Relaxed surfaces of C2ZrTa (R-3m)

Miller indices refer to the conventional cell with roughly a = 3.2 Å, c = 31.8 Å. A slab's termination, or an adsorbate's site, needn't be the most stable one. Unless it was free, the lattice is the bulk crystal's, which may come from another functional.

A (01-18) slab (20 C, 10 Ta and 10 Zr atoms), relaxed in r2SCAN:
40
Lattice="3.2366 0 0 0 12.9637 0 0 0 24.3208" pbc="T T F"
C 0 6.337 7.525
C 0 9.778 7.512
C 0 3.234 7.638
Zr 1.618 8.091 7.563
Zr 1.618 11.446 7.633
C 0 0.167 7.654
Ta 1.618 1.691 7.844
Ta 1.618 4.804 7.751
C 1.618 4.786 9.801
C 1.618 8.131 9.779
C 1.618 1.647 9.896
Zr 0 6.497 9.887
Zr 0 9.788 9.874
C 1.618 11.483 9.876
Ta 0 0.056 9.969
Ta 0 3.214 9.964
Ta 1.618 1.604 12.135
C 0 0.017 12.16
C 0 3.156 12.155
Zr 1.618 4.845 12.154
C 0 6.499 12.16
Zr 1.618 8.153 12.167
C 0 9.842 12.166
Ta 1.618 11.394 12.186
C 1.618 1.515 14.445
Zr 0 3.21 14.447
Zr 0 6.501 14.433
Ta 0 9.784 14.357
C 1.618 11.351 14.425
Ta 0 12.942 14.352
C 1.618 4.867 14.542
C 1.618 8.213 14.52
Ta 1.618 11.307 16.477
Ta 1.618 8.194 16.569
Zr 1.618 1.552 16.688
C 0 9.764 16.683
C 0 12.831 16.667
C 0 3.22 16.809
Zr 1.618 4.907 16.757
C 0 6.662 16.796
